Relaxed structures from a DFT study of interstitial H in amorphous InGaZnO4 of low density (5.53 g/cm³)

They can include metastable forms and reference structures, such as a clean host or a free molecule. Learned potentials proposed many of the starting structures, and made any amorphous part.

A periodic cell (Ga24HIn24O96Zn24, charge +1), relaxed in r2SCAN:
169
Lattice="13.1425 0 0 0 13.1425 0 0 0 13.1425" pbc="T T T"
Zn 5.368 4.396 0.046
O 3.706 0.058 0.07
Zn 7.516 2.086 0.224
Zn 9.96 7.181 0.182
O 11.844 7.424 0.347
O 5.401 10.736 0.281
O 11.277 1.053 0.363
O 3.566 5.073 0.595
O 11.273 4.22 0.743
Ga 8.35 9.634 0.943
Ga 6.594 12.097 0.852
In 11.75 9.836 1.117
In 12.718 5.651 1.222
O 4.054 7.833 1.216
Ga 2.193 8.368 1.245
O 6.967 8.375 1.175
Zn 2.304 3.611 1.264
O 2.843 10.135 1.273
O 0.912 13.005 1.284
O 6.192 5.445 1.439
Ga 5.276 9.248 1.44
O 8.041 11.282 1.498
Ga 12.299 0.323 1.671
In 9.414 4.145 1.738
O 9.057 6.237 1.741
O 9.936 9.01 1.683
Zn 3.925 0.616 1.9
Ga 4.498 6.144 1.936
O 8.083 2.44 2.057
O 11.731 11.728 2.132
O 5.897 0.049 2.236
Ga 7.249 6.788 2.185
O 0.393 9.395 2.167
O 3.47 2.405 2.316
In 1.608 11.348 2.355
O 0.873 4.289 2.581
O 1.488 7.048 2.561
O 12.28 1.597 3.037
O 11.917 6.727 3.019
O 5.597 9.899 3.134
O 3.621 5.138 3.34
In 10.008 7.761 3.296
O 3.359 12.44 3.333
O 5.434 6.966 3.419
Ga 0.109 8.027 3.432
In 6.955 1.581 3.507
O 10.229 3.981 3.665
Ga 3.873 3.311 3.813
Ga 1.724 5.5 3.751
O 7.968 7.529 3.77
In 5.343 11.786 3.857
In 10.517 1.958 4.122
In 0.302 2.831 4.226
O 11.175 9.448 4.152
In 11.902 11.386 4.248
O 0.798 11.741 4.189
O 5.568 2.991 4.42
Zn 11.263 5.385 4.451
Zn 6.231 8.597 4.45
O 2.282 3.435 4.845
Ga 4.187 6.524 4.792
O 6.189 0.26 4.926
O 10.872 13.077 4.885
O 8.641 1.577 4.954
O 13.114 4.932 4.971
In 2.336 12.871 5.13
O 2.376 6.418 5.198
O 0.256 8.215 5.239
O 10.317 6.89 5.298
Zn 8.361 6.653 5.535
O 4.52 8.208 5.588
O 0.957 1.225 5.782
O 11.773 2.507 5.779
O 5.314 10.906 5.777
Zn 9.151 12.923 5.834
O 3.649 1.334 5.932
H 0.137 5.042 5.918
Zn 6.115 4.19 5.956
In 11.501 8.566 6.005
O 8.021 11.461 5.959
Ga 5.455 1.364 6.21
O 4.975 5.616 6.189
O 7.994 4.906 6.287
O 7.286 8.148 6.253
Ga 2.291 2.448 6.446
Zn 8.444 2.885 6.353
Zn 1.558 7.497 6.535
In 12.154 0.462 6.628
In 3.741 9.843 6.593
O 12.34 11.41 6.608
O 2.651 11.6 6.66
Zn 8.121 9.748 6.912
Ga 6.471 11.796 6.89
O 6.572 2.599 6.972
In 5.678 7.262 7.273
O 9.972 9.423 7.279
Zn 0.95 10.908 7.36
O 1.945 9.166 7.544
O 5.584 0.092 7.614
Zn 11.616 3.254 7.585
O 10.123 13.059 7.603
O 9.589 3.157 7.92
O 2.162 3.255 8.007
O 11.981 8.026 7.959
Zn 10.84 11.208 7.986
O 4.652 8.776 8.287
O 7.007 10.712 8.329
In 8.233 5.002 8.389
O 1.486 6.693 8.363
O 12.232 1.475 8.495
O 12.46 4.688 8.457
Ga 10.251 8.107 8.621
Zn 1.281 4.815 8.775
O 6.62 6.281 8.812
O 9.868 6.282 8.772
In 9.619 1.374 9.043
O 1.111 11.855 9.041
Ga 5.904 0.881 9.237
Ga 0.128 7.631 9.159
O 5.022 2.534 9.524
In 2.812 8.675 9.512
O 7.664 0.762 9.665
Zn 3.074 2.732 9.672
Ga 11.331 5.438 9.693
In 5.747 9.953 9.706
O 11.403 10.688 9.713
In 2.933 12.308 9.909
Ga 0.097 1.209 10.004
O 9.4 8.858 10.017
O 7.714 3.981 10.17
O 1.989 1.169 10.279
O 0.831 8.943 10.267
O 3.841 10.407 10.282
Zn 5.51 6.72 10.397
O 4.841 13.058 10.409
O 2.188 4.337 10.548
O 12.274 6.81 10.473
O 3.638 7.165 10.596
Ga 5.976 3.592 10.663
In 0.137 10.972 10.697
O 10.467 4.351 10.85
O 6.467 8.409 10.859
O 12.748 2.719 11.039
O 9.991 1.337 11.057
Ga 8.193 8.07 11.196
Ga 10.288 10.17 11.156
O 12.848 13.046 11.297
Zn 8.318 13.119 11.312
O 5.283 5.102 11.377
Ga 8.788 4.698 11.497
O 9.593 11.768 11.714
Ga 1.001 3.604 11.784
O 1.986 11.631 11.771
O 8.704 6.466 11.925
In 2.69 6.06 12.036
Zn 12.989 7.948 11.997
Zn 11.023 13.005 11.987
Zn 5.096 0.834 12.128
O 11.957 9.967 12.196
In 11.007 2.816 12.304
O 5.866 2.668 12.358
O 9.072 9.132 12.441
In 1.634 0.44 12.545
O 6.986 0.258 12.721
O 0.86 5.122 12.797
O 1.627 7.776 12.777
Zn 3.571 11.134 12.808
O 8.815 3.494 12.887
O 1.774 2.45 12.966

A periodic cell (Ga24HIn24O96Zn24, charge +1), relaxed in HSE06:
169
Lattice="13.1425 0 0 0 13.1425 0 0 0 13.1425" pbc="T T T"
Zn 5.377 4.419 0.025
O 3.693 0.063 0.1
Zn 7.506 2.093 0.236
Zn 9.969 7.158 0.168
O 11.291 1.06 0.347
O 11.847 7.313 0.296
O 5.395 10.745 0.327
O 3.583 5.102 0.579
O 11.27 4.157 0.752
Ga 8.38 9.636 0.942
Ga 6.598 12.101 0.884
In 11.704 9.982 1.129
Zn 2.3 3.633 1.232
In 12.687 5.602 1.187
O 4.118 7.851 1.199
Ga 2.276 8.332 1.211
O 7.008 8.377 1.183
O 2.774 10.12 1.304
O 0.866 12.962 1.275
O 6.21 5.456 1.431
Ga 5.34 9.249 1.461
O 8.055 11.28 1.485
Ga 12.283 0.365 1.691
In 9.417 4.122 1.737
O 9.08 6.213 1.725
O 9.972 9.016 1.672
Zn 3.917 0.622 1.931
Ga 4.529 6.154 1.929
O 8.059 2.454 2.066
Ga 7.295 6.774 2.159
O 0.249 9.491 2.237
O 11.636 11.812 2.173
O 5.893 0.045 2.26
O 3.454 2.421 2.3
In 1.561 11.336 2.385
O 0.873 4.343 2.565
O 1.543 7.149 2.57
O 12.282 1.644 3.048
O 11.929 6.754 3.001
O 5.636 9.923 3.144
O 3.615 5.16 3.317
In 10.027 7.8 3.302
O 3.342 12.428 3.347
O 5.431 6.971 3.418
Ga 0.114 8.051 3.401
In 6.955 1.595 3.524
O 10.232 3.977 3.656
Ga 1.734 5.548 3.706
O 7.993 7.506 3.744
Ga 3.869 3.335 3.783
In 5.327 11.794 3.879
In 10.532 1.978 4.162
In 0.313 2.854 4.234
O 11.025 9.522 4.249
O 0.751 11.792 4.187
In 11.872 11.395 4.265
O 5.564 3.019 4.373
Zn 11.273 5.397 4.414
Zn 6.245 8.584 4.435
O 2.291 3.422 4.828
Ga 4.177 6.546 4.783
O 6.18 0.275 4.922
O 10.885 13.101 4.91
O 8.648 1.59 4.955
O 13.112 4.929 4.956
In 2.315 12.875 5.129
O 2.364 6.436 5.172
O 0.214 8.238 5.213
O 10.323 6.891 5.277
Zn 8.374 6.64 5.515
O 4.523 8.223 5.572
O 0.964 1.238 5.773
O 11.79 2.515 5.794
O 5.297 10.928 5.793
Zn 9.16 12.93 5.847
O 3.648 1.313 5.948
Zn 6.101 4.193 5.924
H 0.117 5.03 5.902
In 11.475 8.557 6.011
O 8.019 11.475 5.977
Ga 5.447 1.339 6.231
O 4.97 5.629 6.165
O 7.293 8.141 6.228
O 7.984 4.907 6.3
Ga 2.304 2.447 6.431
Zn 8.422 2.887 6.366
Zn 1.524 7.506 6.511
In 12.168 0.469 6.631
In 3.744 9.833 6.59
O 12.349 11.443 6.634
O 2.635 11.566 6.603
O 6.545 2.606 6.944
Zn 8.135 9.745 6.892
Ga 6.472 11.778 6.909
In 5.691 7.256 7.24
O 9.97 9.416 7.309
Zn 0.962 10.909 7.371
O 1.956 9.154 7.535
O 5.609 0.084 7.634
Zn 11.609 3.223 7.621
O 10.123 13.069 7.627
O 9.573 3.133 7.936
O 2.192 3.267 7.983
O 11.979 8.025 7.955
Zn 10.859 11.215 8.005
O 1.463 6.688 8.339
O 4.653 8.735 8.263
O 6.996 10.68 8.328
In 8.228 5.016 8.391
O 12.286 1.458 8.483
O 12.452 4.672 8.471
Ga 10.26 8.101 8.636
Zn 1.28 4.808 8.755
O 6.616 6.283 8.784
O 9.867 6.276 8.775
In 9.569 1.358 9.049
O 1.144 11.828 9.063
Ga 0.126 7.629 9.154
Ga 5.893 0.857 9.265
O 5.033 2.516 9.533
In 2.808 8.659 9.488
O 7.65 0.739 9.697
Zn 3.076 2.724 9.651
Ga 11.333 5.436 9.697
In 5.739 9.902 9.677
O 11.423 10.679 9.734
In 2.939 12.293 9.948
Ga 0.115 1.19 10.005
O 9.423 8.843 10.039
O 7.717 3.994 10.164
O 3.841 10.394 10.192
O 1.998 1.158 10.279
O 0.839 8.932 10.264
Zn 5.501 6.711 10.372
O 4.827 13.056 10.437
O 2.179 4.323 10.542
O 12.276 6.811 10.461
O 3.621 7.151 10.575
Ga 5.987 3.579 10.66
In 0.155 10.955 10.699
O 6.476 8.399 10.848
O 10.476 4.358 10.866
O 9.993 1.327 11.043
O 12.749 2.693 11.043
Ga 8.198 8.069 11.202
Ga 10.303 10.161 11.165
O 12.871 13.024 11.293
Zn 8.322 13.097 11.345
O 5.289 5.091 11.352
Ga 8.793 4.692 11.498
O 9.616 11.758 11.722
Ga 1.007 3.571 11.774
O 2.005 11.62 11.791
O 8.693 6.459 11.915
In 2.686 6.034 12.007
Zn 12.994 7.937 12.013
Zn 11.041 13.01 11.973
Zn 5.092 0.832 12.153
O 11.964 9.964 12.225
In 11.002 2.803 12.289
O 5.867 2.673 12.359
O 9.079 9.126 12.444
In 1.621 0.42 12.563
O 6.983 0.253 12.746
O 0.891 5.072 12.815
O 1.649 7.742 12.774
O 8.815 3.49 12.884
Zn 3.556 11.157 12.901
O 1.77 2.422 12.963

A periodic cell (Ga24HIn24O96Zn24, net moment 1 μB), relaxed in r2SCAN:
169
Lattice="13.1425 0 0 0 13.1425 0 0 0 13.1425" pbc="T T T"
O 3.714 0.068 0.08
Zn 5.349 4.388 0.063
Zn 9.991 7.147 0.245
Zn 7.534 2.098 0.276
O 5.406 10.747 0.311
O 11.28 1.059 0.387
O 11.872 7.428 0.402
O 3.557 5.111 0.569
O 11.3 4.25 0.783
Ga 6.618 12.097 0.877
Ga 8.356 9.629 0.977
In 11.765 9.789 1.136
Zn 2.376 3.595 1.244
O 4.033 7.864 1.246
O 6.965 8.378 1.199
In 12.801 5.64 1.275
Ga 2.164 8.38 1.268
O 2.818 10.159 1.289
O 0.926 13.049 1.291
O 6.172 5.452 1.44
Ga 5.279 9.256 1.467
O 8.058 11.278 1.537
Ga 12.302 0.322 1.688
O 9.939 8.961 1.685
In 9.459 4.154 1.81
O 9.038 6.228 1.78
Zn 3.951 0.62 1.91
Ga 4.475 6.161 1.927
O 8.135 2.412 2.11
O 11.771 11.706 2.122
O 3.683 2.468 2.208
Ga 7.224 6.786 2.221
O 0.406 9.377 2.207
O 5.915 0.037 2.263
In 1.583 11.372 2.366
O 0.962 4.237 2.465
O 1.443 6.987 2.521
O 12.255 1.579 3.06
O 11.905 6.709 3.079
O 5.599 9.914 3.157
O 3.621 5.171 3.338
In 10.016 7.725 3.321
O 3.346 12.476 3.346
O 5.455 6.985 3.401
In 6.955 1.579 3.539
Ga 0.131 7.975 3.452
O 10.273 4.008 3.725
Ga 3.937 3.354 3.754
Ga 1.645 5.411 3.842
O 7.969 7.535 3.799
In 5.32 11.795 3.886
In 10.481 1.963 4.128
In 0.262 2.873 4.201
O 11.093 9.489 4.183
O 0.771 11.781 4.19
In 11.88 11.397 4.254
O 5.595 3.002 4.435
Zn 6.256 8.606 4.463
Zn 11.412 5.373 4.653
O 2.349 3.387 4.759
Ga 4.182 6.54 4.762
O 0.092 4.842 4.883
O 10.839 13.071 4.887
O 6.165 0.265 4.954
O 8.618 1.579 4.998
O 2.38 6.502 5.146
In 2.305 12.904 5.145
O 0.239 8.254 5.248
O 10.31 6.922 5.327
Zn 8.368 6.645 5.56
O 4.554 8.216 5.572
O 0.934 1.27 5.78
O 11.703 2.44 5.815
O 5.3 10.911 5.802
Zn 9.139 12.921 5.859
O 3.629 1.311 6.001
Zn 6.098 4.194 5.984
In 11.486 8.606 6.015
O 8.006 11.457 5.968
Ga 5.433 1.36 6.247
O 4.953 5.622 6.169
O 7.969 4.911 6.315
O 7.299 8.144 6.286
Ga 2.287 2.495 6.401
Zn 8.419 2.884 6.394
H 11.13 4.888 6.357
Zn 1.5 7.439 6.539
In 3.721 9.82 6.573
O 12.336 11.428 6.627
O 2.627 11.572 6.619
In 12.131 0.483 6.658
Zn 8.124 9.751 6.93
Ga 6.464 11.792 6.912
O 6.542 2.604 7.004
In 5.672 7.252 7.265
O 9.969 9.441 7.32
Zn 11.568 3.472 7.42
Zn 0.945 10.896 7.362
O 1.935 9.145 7.534
O 5.593 0.088 7.649
O 10.11 13.052 7.623
O 9.561 3.193 7.952
O 2.196 3.288 7.974
O 11.976 8.026 7.957
Zn 10.838 11.219 8.01
O 4.652 8.771 8.277
O 7.015 10.714 8.35
In 8.231 5.002 8.42
O 1.462 6.693 8.381
O 12.163 1.497 8.536
O 12.448 4.628 8.606
Ga 10.26 8.111 8.65
Zn 1.271 4.809 8.734
O 6.591 6.254 8.808
O 9.86 6.288 8.814
O 1.14 11.828 9.048
In 9.725 1.409 9.061
Ga 0.115 7.647 9.171
Ga 5.939 0.895 9.259
O 5.035 2.539 9.548
In 2.808 8.686 9.495
Zn 3.08 2.745 9.648
O 7.707 0.813 9.667
In 5.748 9.935 9.705
O 11.417 10.694 9.732
Ga 11.311 5.455 9.765
In 2.95 12.324 9.918
Ga 0.08 1.236 10.011
O 9.415 8.864 10.048
O 1.981 1.18 10.248
O 7.719 4.02 10.227
O 0.839 8.951 10.269
O 3.846 10.415 10.262
Zn 5.51 6.713 10.4
O 4.863 13.072 10.429
O 2.198 4.346 10.518
O 12.219 6.88 10.488
O 3.645 7.188 10.589
Ga 5.982 3.598 10.689
In 0.152 10.976 10.711
O 10.461 4.384 10.935
O 6.48 8.396 10.859
O 10.007 1.376 11.093
O 12.753 2.713 11.093
Ga 8.207 8.094 11.238
Ga 10.293 10.193 11.178
Zn 8.337 0.028 11.317
O 12.863 13.054 11.302
O 5.273 5.105 11.391
Ga 8.778 4.721 11.569
O 9.609 11.807 11.702
Ga 1.016 3.635 11.768
O 2.002 11.65 11.78
In 2.678 6.087 12.017
O 8.72 6.498 11.984
Zn 12.991 7.932 12.021
Zn 11.041 13.029 11.999
Zn 5.117 0.842 12.15
O 11.963 9.972 12.215
O 5.889 2.672 12.384
In 11.021 2.842 12.357
In 1.64 0.465 12.541
O 9.051 9.204 12.451
O 0.814 5.191 12.705
O 7.01 0.266 12.751
O 1.64 7.82 12.773
Zn 3.572 11.157 12.846
O 1.838 2.478 12.92
O 8.82 3.518 12.957

A periodic cell (Ga24HIn24O96Zn24, net moment 1 μB), relaxed in HSE06:
169
Lattice="13.1425 0 0 0 13.1425 0 0 0 13.1425" pbc="T T T"
Zn 5.357 4.413 0.036
O 3.695 0.072 0.111
Zn 9.994 7.12 0.233
Zn 7.515 2.106 0.28
O 11.868 7.335 0.349
O 11.297 1.074 0.371
O 5.395 10.752 0.352
O 3.568 5.131 0.55
O 11.286 4.2 0.784
Ga 6.613 12.099 0.91
Ga 8.376 9.63 0.974
In 11.71 9.928 1.144
Zn 2.361 3.62 1.223
In 12.763 5.608 1.225
O 4.096 7.872 1.221
Ga 2.245 8.34 1.244
O 6.998 8.378 1.207
O 2.762 10.136 1.329
O 0.874 12.995 1.28
O 6.184 5.455 1.432
Ga 5.332 9.252 1.486
O 8.064 11.275 1.523
Ga 12.282 0.362 1.711
O 9.964 8.97 1.673
In 9.45 4.131 1.799
O 9.051 6.206 1.768
Zn 3.941 0.628 1.942
Ga 4.498 6.163 1.92
O 8.098 2.431 2.11
O 3.641 2.475 2.208
Ga 7.253 6.773 2.205
O 11.654 11.791 2.159
O 5.906 0.035 2.286
O 0.259 9.489 2.265
O 0.958 4.318 2.438
In 1.541 11.355 2.394
O 1.508 7.112 2.55
O 11.921 6.759 3.032
O 12.263 1.629 3.072
O 5.634 9.935 3.165
O 3.613 5.192 3.322
In 10.033 7.756 3.318
O 5.462 6.985 3.393
Ga 0.128 8.026 3.421
O 3.331 12.461 3.359
In 6.955 1.591 3.553
Ga 3.928 3.376 3.733
O 10.254 3.996 3.712
Ga 1.634 5.455 3.824
O 7.995 7.515 3.777
In 5.305 11.8 3.906
In 10.504 1.981 4.173
In 0.27 2.898 4.23
O 0.722 11.837 4.182
O 10.979 9.539 4.263
In 11.85 11.398 4.264
O 5.592 3.028 4.387
Zn 6.273 8.593 4.448
Zn 11.416 5.373 4.544
O 2.351 3.381 4.749
Ga 4.176 6.555 4.751
O 6.159 0.276 4.948
O 0.089 4.863 4.856
O 10.854 13.089 4.91
O 8.629 1.587 4.992
O 2.379 6.505 5.145
In 2.286 12.908 5.139
O 0.207 8.274 5.226
O 10.33 6.895 5.301
Zn 8.39 6.632 5.541
O 4.562 8.225 5.553
O 0.946 1.282 5.774
O 11.723 2.465 5.835
O 5.286 10.929 5.816
Zn 6.098 4.193 5.947
Zn 9.148 12.927 5.868
O 3.632 1.295 6.008
In 11.464 8.572 6.014
O 8.007 11.47 5.989
O 4.964 5.633 6.141
Ga 5.431 1.336 6.263
O 7.974 4.908 6.327
O 7.313 8.135 6.263
Ga 2.305 2.493 6.39
Zn 8.414 2.887 6.399
H 11.248 5.048 6.536
Zn 1.477 7.452 6.519
In 12.145 0.486 6.649
In 3.726 9.807 6.567
O 2.612 11.535 6.553
O 12.348 11.463 6.65
Zn 8.141 9.746 6.915
Ga 6.465 11.772 6.928
O 6.528 2.605 6.971
In 5.69 7.242 7.231
O 9.975 9.428 7.338
Zn 0.96 10.899 7.369
O 1.949 9.138 7.525
Zn 11.599 3.334 7.558
O 10.111 13.062 7.646
O 5.614 0.079 7.663
O 9.552 3.158 7.972
O 2.22 3.297 7.954
O 11.979 8.026 7.954
Zn 10.862 11.22 8.021
O 4.653 8.725 8.251
O 7.002 10.681 8.348
In 8.233 5.011 8.419
O 1.453 6.701 8.373
O 12.229 1.481 8.515
O 12.452 4.636 8.614
Zn 1.28 4.811 8.722
Ga 10.273 8.107 8.663
O 6.593 6.253 8.78
O 9.862 6.284 8.812
In 9.636 1.378 9.07
O 1.166 11.812 9.064
Ga 0.114 7.65 9.171
Ga 5.917 0.864 9.286
O 5.046 2.518 9.55
In 2.804 8.662 9.469
Zn 3.083 2.735 9.628
O 7.677 0.772 9.708
In 5.736 9.882 9.675
O 11.433 10.683 9.748
Ga 11.317 5.46 9.769
Ga 0.103 1.217 10.011
In 2.95 12.304 9.957
O 9.434 8.851 10.064
O 7.725 4.021 10.214
O 3.843 10.399 10.17
O 1.993 1.168 10.255
O 0.849 8.947 10.265
Zn 5.503 6.702 10.372
O 2.2 4.327 10.516
O 12.212 6.894 10.477
O 4.841 13.066 10.457
O 3.631 7.172 10.575
Ga 5.995 3.581 10.68
In 0.166 10.963 10.708
O 6.487 8.385 10.845
O 10.47 4.392 10.944
O 10.003 1.365 11.077
O 12.752 2.69 11.085
Ga 8.21 8.092 11.239
Ga 10.305 10.184 11.183
O 12.882 13.034 11.295
O 5.291 5.092 11.362
Zn 8.334 13.138 11.361
Ga 8.782 4.714 11.562
O 9.634 11.798 11.71
Ga 1.02 3.604 11.754
O 2.016 11.639 11.8
In 2.667 6.068 11.994
O 8.709 6.49 11.969
Zn 12.992 7.935 12.037
Zn 11.058 13.038 11.988
Zn 5.105 0.837 12.175
O 11.966 9.973 12.239
In 11.017 2.832 12.337
O 5.883 2.673 12.378
O 9.048 9.203 12.448
In 1.625 0.446 12.562
O 0.83 5.155 12.696
O 6.998 0.259 12.776
O 1.655 7.792 12.774
O 1.808 2.453 12.93
O 8.815 3.512 12.945
Zn 3.551 11.172 12.935

A periodic cell (Ga24HIn24O96Zn24, charge -1), relaxed in r2SCAN:
169
Lattice="13.1425 0 0 0 13.1425 0 0 0 13.1425" pbc="T T T"
O 3.746 0.059 0.087
Zn 5.342 4.377 0.068
Zn 7.538 2.098 0.268
Zn 10.022 7.095 0.275
O 5.43 10.739 0.315
O 11.298 1.087 0.408
O 11.892 7.425 0.393
O 3.554 5.103 0.572
O 11.294 4.286 0.757
Ga 6.638 12.097 0.884
Ga 8.34 9.623 0.964
In 11.769 9.786 1.139
O 4.027 7.852 1.25
O 6.951 8.37 1.193
Zn 2.373 3.588 1.254
In 12.81 5.642 1.297
Ga 2.155 8.374 1.266
O 2.851 10.146 1.295
O 0.968 13.061 1.311
O 6.164 5.447 1.441
Ga 5.267 9.249 1.475
O 9.932 8.929 1.633
O 8.055 11.262 1.574
Ga 12.34 0.34 1.687
In 9.461 4.139 1.803
O 9.03 6.212 1.786
Zn 3.965 0.616 1.919
Ga 4.465 6.149 1.936
O 8.111 2.416 2.098
O 11.8 11.719 2.095
O 3.69 2.462 2.212
Ga 7.223 6.778 2.212
O 0.431 9.375 2.18
O 5.926 0.032 2.267
In 1.608 11.363 2.361
O 0.961 4.228 2.461
O 1.421 6.985 2.515
O 12.292 1.557 3.084
O 11.893 6.731 3.073
O 5.59 9.905 3.165
O 3.598 5.162 3.343
In 10.01 7.755 3.318
O 5.436 6.97 3.406
O 3.363 12.468 3.352
In 6.953 1.592 3.544
Ga 0.108 7.991 3.453
O 10.296 3.976 3.683
Ga 3.92 3.348 3.764
Ga 1.616 5.426 3.84
O 7.948 7.539 3.783
In 5.339 11.791 3.892
In 10.5 1.957 4.141
O 11.157 9.53 4.112
In 0.247 2.894 4.233
In 11.9 11.443 4.236
O 0.796 11.766 4.184
O 5.586 3.01 4.431
Zn 6.259 8.587 4.457
Zn 11.35 5.369 4.737
O 2.344 3.356 4.777
Ga 4.163 6.541 4.764
O 0.087 4.873 4.867
O 10.824 13.073 4.886
O 6.17 0.27 4.955
O 8.615 1.592 4.996
O 2.365 6.532 5.127
O 0.246 8.293 5.246
In 2.313 12.89 5.151
O 10.279 7.09 5.307
Zn 8.394 6.658 5.566
O 4.557 8.217 5.571
O 0.946 1.235 5.818
O 11.736 2.435 5.814
O 5.281 10.924 5.814
O 7.993 11.446 5.942
Zn 9.119 12.925 5.853
O 3.637 1.286 6.014
Zn 6.071 4.202 5.982
In 11.494 8.7 6
O 4.905 5.617 6.182
Ga 5.437 1.35 6.258
O 7.919 4.933 6.305
H 10.669 4.987 6.253
O 7.293 8.146 6.289
Ga 2.288 2.464 6.418
Zn 8.399 2.891 6.398
Zn 1.475 7.431 6.537
In 3.71 9.808 6.574
O 12.335 11.426 6.627
O 2.617 11.556 6.628
In 12.129 0.517 6.685
Zn 8.136 9.746 6.915
Ga 6.468 11.779 6.916
O 6.522 2.612 7.006
Zn 11.389 3.847 7.127
In 5.668 7.242 7.257
O 9.978 9.477 7.337
Zn 0.935 10.894 7.377
O 1.93 9.132 7.55
O 10.072 13.058 7.599
O 5.616 0.082 7.66
O 11.988 8.043 7.939
O 9.518 3.202 7.96
O 2.22 3.271 7.983
Zn 10.839 11.261 8.026
O 4.652 8.767 8.275
O 7.03 10.705 8.349
In 8.235 4.999 8.409
O 1.448 6.656 8.36
O 12.424 4.544 8.581
Ga 10.276 8.108 8.634
O 12.131 1.268 8.651
Zn 1.219 4.763 8.717
O 6.576 6.233 8.796
O 9.856 6.293 8.829
In 9.833 1.437 9.057
O 1.176 11.784 9.08
Ga 0.12 7.63 9.153
Ga 5.977 0.896 9.265
In 2.809 8.688 9.503
O 5.045 2.526 9.561
O 7.744 0.846 9.665
Zn 3.088 2.741 9.659
Ga 11.328 5.418 9.73
In 5.766 9.914 9.699
O 11.427 10.734 9.744
In 2.98 12.305 9.936
Ga 0.106 1.181 10.062
O 9.459 8.855 10.054
O 7.711 4.058 10.244
O 2.01 1.154 10.269
O 0.835 8.928 10.273
O 3.874 10.396 10.285
Zn 5.512 6.695 10.391
O 4.897 13.056 10.429
O 2.195 4.338 10.516
O 12.237 6.843 10.466
O 3.649 7.183 10.585
Ga 5.986 3.6 10.694
In 0.164 10.959 10.736
O 6.503 8.366 10.833
O 10.469 4.383 10.932
O 10.03 1.388 11.107
O 12.776 2.683 11.111
Ga 8.234 8.098 11.233
Ga 10.295 10.217 11.179
Zn 8.368 0.058 11.302
O 5.245 5.096 11.394
O 12.906 13.023 11.386
Ga 8.794 4.734 11.572
O 9.631 11.837 11.715
Ga 1.028 3.627 11.776
O 2.035 11.629 11.798
In 2.684 6.073 12.009
O 8.745 6.512 12.005
Zn 13 7.895 12.004
Zn 11.064 13.045 12.026
Zn 5.141 0.83 12.147
O 11.958 9.965 12.217
O 5.893 2.668 12.386
In 11.036 2.855 12.355
O 8.991 9.285 12.415
In 1.678 0.454 12.557
O 0.818 5.184 12.711
O 7.031 0.259 12.752
O 1.652 7.813 12.764
Zn 3.604 11.142 12.847
O 1.873 2.473 12.917
O 8.82 3.523 12.953
